Relaxed point defects in YCuO2 (P63/mmc)

Each is one defect in a periodic cell, named by the atoms that it adds and removes. Nearby atoms may have rearranged, and its site needn't be the most stable one. Unless it was free, the lattice is the bulk crystal's, which may come from another functional.

Cu in place of one O atom (Cu19O35Y18, charge -4, atomic moments summing to 0.6 μB), relaxed in r2SCAN:
72
Lattice="10.5989 0 0 5.2995 9.1789 0 0 0 11.3298" pbc="T T T"
Y 7.063 0.011 0.018
Y 8.796 3.126 0.035
Y 5.3 3.097 0.056
Y 12.415 3.162 0.073
Y 5.299 9.117 0.205
Y 10.609 6.142 0.254
O 5.286 5.191 0.937
O 12.581 5.206 0.908
O 14.032 8.058 0.929
O 3.554 2.051 1.01
O 7.033 2.074 1.015
O 8.657 5.129 0.973
O 7.192 8.098 0.97
O 10.589 8.318 1.022
Cu 10.653 3.404 2.288
Cu 10.443 1.242 2.723
Cu 7.224 2.026 2.822
Cu 3.404 2.051 2.819
Cu 5.276 5.252 2.756
Cu 9.413 5.397 2.823
Cu 11.839 5.368 2.802
Cu 10.638 7.516 2.837
Cu 14.619 8.327 2.801
Cu 6.48 8.418 2.816
O 3.497 1.99 4.63
O 7.118 2.009 4.636
O 5.295 5.118 4.572
O 10.559 2.074 4.697
O 8.732 5 4.655
O 12.493 5.048 4.675
O 7.19 8.109 4.657
O 14.023 8.095 4.667
O 10.592 8.276 4.663
Y 10.608 6.101 5.409
Y 5.305 9.151 5.449
Y 5.301 3.046 5.521
Y 12.334 3.048 5.62
Y 7.095 6.111 5.615
Y 8.854 3.046 5.718
Y 14.118 6.112 5.664
Y 8.832 9.149 5.711
Y 12.364 9.149 5.68
O 5.322 7.14 6.634
O 1.742 1.008 6.732
O 8.849 0.976 6.733
O 5.309 1.09 6.682
O 3.593 4.02 6.652
O 6.989 4.048 6.665
O 10.616 4.116 6.712
O 8.883 7.079 6.667
O 12.312 7.098 6.664
Cu 5.336 7.225 8.432
Cu 5.313 1.137 8.486
Cu 3.607 3.984 8.451
Cu 6.973 4.015 8.467
Cu 10.619 4.089 8.536
Cu 8.944 7.102 8.472
Cu 12.238 7.136 8.463
Cu 8.922 1.029 8.552
Cu 1.653 1.073 8.557
O 5.34 7.244 10.237
O 5.311 1.098 10.287
O 3.566 4.029 10.255
O 7.036 4.051 10.271
O 8.919 7.156 10.276
O 12.262 7.195 10.261
O 1.657 1.102 10.397
O 8.921 1.074 10.383
O 10.605 4.067 10.369
Y 14.12 6.175 11.122
Y 7.097 6.167 11.235
Y 3.538 0.011 11.304

Cu in place of one Y atom (Cu19O36Y17, charge -2), loosely relaxed in r2SCAN:
72
Lattice="10.5989 0 0 5.2995 9.1789 0 0 0 11.3298" pbc="T T T"
Y 10.599 6.118 0.026
O 8.825 5.111 1.016
O 12.373 5.112 1.016
O 10.598 8.166 1.018
O 3.548 2.044 1.067
O 7.05 2.045 1.067
O 10.599 2.224 1.063
O 5.299 5.084 1.065
O 7.141 8.149 1.059
O 14.059 8.151 1.058
Cu 5.301 8.488 1.148
Cu 10.599 2.096 2.831
Cu 8.817 5.107 2.82
Cu 12.382 5.108 2.82
Cu 10.599 8.164 2.824
Cu 3.567 2.031 2.866
Cu 7.033 2.032 2.865
Cu 5.301 5.065 2.866
Cu 7.188 8.119 2.865
Cu 14.013 8.12 2.864
O 10.598 2.03 4.641
O 8.818 5.08 4.637
O 12.38 5.081 4.637
O 10.599 8.153 4.644
O 3.554 2.022 4.679
O 7.045 2.023 4.679
O 5.299 5.066 4.682
O 7.109 8.116 4.669
O 14.089 8.115 4.668
Y 10.598 6.097 5.622
Y 5.3 9.153 5.589
Y 1.763 3.038 5.653
Y 5.301 3.04 5.713
Y 8.836 3.038 5.654
Y 3.53 6.096 5.693
Y 7.07 6.095 5.692
Y 8.837 9.158 5.691
Y 12.362 9.159 5.689
O 1.737 0.99 6.611
O 8.865 0.988 6.61
O 5.3 7.148 6.625
O 5.301 0.993 6.699
O 3.516 4.057 6.693
O 7.084 4.057 6.694
O 10.6 4.074 6.653
O 8.859 7.105 6.679
O 12.34 7.106 6.679
Cu 1.935 1.114 8.405
Cu 8.661 1.112 8.402
Cu 5.299 6.957 8.423
Cu 5.299 1.021 8.514
Cu 3.53 4.055 8.512
Cu 7.067 4.056 8.514
Cu 10.599 4.108 8.47
Cu 8.863 7.114 8.493
Cu 12.335 7.116 8.493
O 2.083 1.205 10.163
O 8.508 1.207 10.16
O 5.299 6.806 10.187
O 5.299 1.031 10.323
O 3.542 4.082 10.322
O 7.057 4.082 10.324
O 10.599 4.112 10.275
O 8.844 7.138 10.298
O 12.356 7.138 10.298
Y 3.495 0.029 11.292
Y 7.104 0.028 11.293
Y 1.737 3.003 11.32
Y 8.863 3.002 11.319
Y 5.3 3.061 11.328
Y 3.557 6.13 11.29
Y 7.043 6.13 11.29

Cu in place of one Y atom (Cu19O36Y17, charge -1, atomic moments summing to 1 μB), loosely relaxed in r2SCAN:
72
Lattice="10.5989 0 0 5.2995 9.1789 0 0 0 11.3298" pbc="T T T"
Y 1.749 2.94 0.013
Y 8.85 2.94 0.009
Y 3.537 6.122 0.037
Y 7.062 6.122 0.04
Y 10.598 6.07 0.021
Cu 5.3 8.899 0.372
O 10.597 1.696 0.95
O 8.835 5.058 1.049
O 12.364 5.06 1.049
O 10.598 8.122 1.002
O 7.089 8.188 1.029
O 14.111 8.188 1.027
O 3.556 2.011 1.053
O 7.043 2.011 1.052
O 5.299 5.078 1.065
Cu 10.597 1.833 2.76
Cu 10.598 8.127 2.808
Cu 7.048 8.176 2.831
Cu 14.153 8.175 2.83
Cu 3.576 2.035 2.852
Cu 7.026 2.036 2.851
Cu 5.3 5.09 2.881
Cu 8.821 5.099 2.855
Cu 12.379 5.101 2.855
O 10.598 2.034 4.575
O 7.057 8.113 4.645
O 10.599 8.132 4.625
O 14.142 8.113 4.643
O 3.561 2.054 4.661
O 7.039 2.054 4.66
O 5.299 5.108 4.704
O 8.816 5.116 4.671
O 12.381 5.116 4.672
Y 8.839 3.052 5.634
Y 12.359 3.052 5.633
Y 5.3 9.168 5.642
Y 8.833 9.169 5.632
Y 12.367 9.169 5.63
Y 5.301 3.058 5.728
Y 3.54 6.121 5.742
Y 7.06 6.12 5.743
Y 10.599 6.112 5.686
O 1.758 1.011 6.601
O 8.843 1.01 6.599
O 5.301 0.986 6.668
O 3.508 4.062 6.715
O 7.093 4.062 6.716
O 10.6 4.056 6.69
O 8.846 7.154 6.696
O 12.353 7.154 6.695
O 5.301 7.172 6.776
Cu 1.92 1.092 8.4
Cu 8.677 1.09 8.398
Cu 5.299 1.009 8.486
Cu 3.493 4.04 8.535
Cu 7.104 4.041 8.536
Cu 10.6 4.024 8.518
Cu 8.84 7.122 8.509
Cu 12.358 7.121 8.508
Cu 5.3 7.277 8.61
O 2.059 1.159 10.167
O 8.532 1.162 10.163
O 5.299 1.018 10.298
O 10.6 4.013 10.341
O 3.524 4.083 10.348
O 7.074 4.084 10.349
O 8.833 7.084 10.316
O 12.365 7.084 10.315
O 5.301 7.222 10.43
Y 5.299 3.037 11.323
Y 8.814 9.168 11.282
Y 12.384 9.167 11.283

One interstitial Cu atom (Cu39O76Y38, charge +1), relaxed in r2SCAN:
153
Lattice="-3.533 -6.1193 11.3298 -8.8324 -3.0596 -11.3298 1.7665 -15.2982 0" pbc="T T T"
O -7.008 -16.351 -10.308
Cu -7.215 -16.229 -8.488
Cu -7.062 -10.203 -8.518
Cu -8.802 -7.116 -8.511
Cu -7.07 -4.238 -8.493
O -7.114 -16.29 -6.686
O -8.833 -13.282 -6.69
O -5.297 -13.264 -6.722
O -7.058 -10.206 -6.709
O -8.812 -7.135 -6.702
O -5.311 -7.14 -6.691
O -7.065 -4.129 -6.692
Y -7.072 -18.36 -5.69
Y -5.3 -15.291 -5.686
Y -7.063 -12.243 -5.692
Y -3.531 -12.24 -5.686
Y -8.829 -9.189 -5.705
Y -5.294 -9.188 -5.682
Y -5.294 -3.066 -5.681
Y -8.847 -15.291 -5.605
Y -7.064 -6.138 -5.63
O -7.083 -20.392 -4.666
O -5.302 -17.338 -4.683
O -3.549 -14.273 -4.652
O -8.834 -11.224 -4.676
O -5.298 -11.228 -4.663
O -10.595 -8.158 -4.698
O -7.069 -8.188 -4.658
O -3.535 -8.157 -4.662
O -5.288 -5.094 -4.653
O -3.534 -2.06 -4.652
O -8.831 -17.362 -4.649
O -7.047 -14.27 -4.649
Cu -7.056 -20.389 -2.859
Cu -5.306 -17.336 -2.864
Cu -8.837 -11.242 -2.866
Cu -10.595 -8.161 -2.894
Cu -7.054 -8.165 -2.852
Cu -1.771 -5.09 -2.854
Cu -8.834 -17.357 -2.837
Cu -10.608 -14.26 -2.834
Cu -7.055 -14.266 -2.838
Cu -3.54 -14.272 -2.842
Cu -5.295 -11.229 -2.849
Cu -1.751 -11.228 -2.848
Cu -3.534 -8.159 -2.85
Cu -5.302 -5.104 -2.842
Cu -3.536 -2.049 -2.841
O -10.632 -20.394 -1.054
O -8.841 -11.25 -1.051
O -10.597 -8.16 -1.083
O -7.032 -20.393 -1.046
O -8.832 -17.343 -1.025
O -5.304 -17.34 -1.048
O -1.764 -17.332 -1.029
O -10.596 -14.266 -1.023
O -7.068 -14.276 -1.027
O -3.527 -14.28 -1.029
O -0.022 -14.251 -1.04
O -5.302 -11.22 -1.033
O -1.75 -11.229 -1.032
O -3.534 -8.164 -1.037
O 0.004 -8.162 -1.036
O -7.045 -8.137 -1.041
O -5.315 -5.111 -1.029
O -1.767 -5.099 -1.04
Y -8.833 -21.373 -0.161
Y -8.794 -9.204 -0.154
Y -3.536 -18.357 -0.027
Y -10.604 -18.349 -0.004
Y -7.06 -18.347 -0.004
Y -8.83 -15.3 -0.012
Y -5.299 -15.299 -0.021
Y -1.778 -15.3 0.004
Y -10.597 -12.258 -0.004
Y -7.057 -12.249 -0.002
Y -3.532 -12.241 -0.02
Y -0.016 -12.228 0.002
Y -5.286 -9.184 -0.005
Y -1.765 -9.179 -0.024
Y -7.05 -6.112 0.003
Y -3.531 -6.124 -0.023
Y -0.003 -6.122 -0.022
Y -1.773 -3.071 -0.012
O -8.833 -19.412 0.977
O -5.3 -19.379 1.014
O -10.601 -16.316 1.002
O -7.063 -16.316 1.007
O -3.538 -16.325 1.004
O 0.033 -16.306 0.974
O -8.834 -13.255 1.016
O -5.293 -13.26 1.006
O -1.763 -13.257 1.02
O -7.092 -10.185 0.979
O -3.526 -10.203 0.999
O 0.001 -10.201 1.016
O -10.601 -10.137 1.017
O -8.89 -7.173 1.022
O -5.302 -7.143 1.013
O -1.767 -7.141 0.994
O -3.539 -4.083 0.992
O 0.001 -4.077 1.008
Cu -8.844 -23.45 1.993
Cu -6.928 -22.363 2.842
Cu -8.832 -19.389 2.794
Cu -5.307 -19.408 2.827
Cu -7.063 -16.311 2.819
Cu -3.538 -16.318 2.816
Cu 0.02 -16.31 2.788
Cu -5.294 -13.257 2.819
Cu -8.854 -13.243 2.828
Cu -1.732 -13.247 2.834
Cu -7.08 -10.195 2.795
Cu -3.532 -10.207 2.811
Cu 0.006 -10.236 2.829
Cu -5.339 -7.138 2.825
Cu -1.771 -7.142 2.804
Cu -3.545 -4.081 2.803
O -7.024 -22.416 4.644
O -5.3 -19.396 4.638
O -7.061 -16.319 4.63
O -3.536 -16.314 4.626
O 0.005 -16.31 4.6
O -5.298 -13.262 4.63
O -1.753 -13.244 4.645
O -7.075 -10.2 4.608
O -3.537 -10.206 4.621
O -5.32 -7.133 4.635
O -1.768 -7.145 4.613
O -3.538 -4.079 4.611
Y -3.532 -18.354 5.635
Y -1.766 -15.297 5.635
Y -7.067 -12.241 5.641
Y -5.303 -9.183 5.634
Y -1.771 -9.182 5.632
Y -3.533 -6.12 5.625
Y -1.766 -3.058 5.614
Y -5.288 -21.411 5.711
Y -5.298 -15.299 5.659
Y -3.538 -12.239 5.653
O -1.758 -17.339 6.649
O -3.509 -20.385 6.672
O -5.297 -17.345 6.669
O -3.526 -14.281 6.668
O -5.307 -11.215 6.663
O -1.79 -11.202 6.687
O -3.537 -8.158 6.65
Cu -3.538 -20.363 8.478
Cu -1.784 -17.341 8.46
Cu -3.522 -14.282 8.48
Cu -3.523 -8.183 8.459
O -3.519 -8.191 10.274
Y -3.57 -6.144 11.167
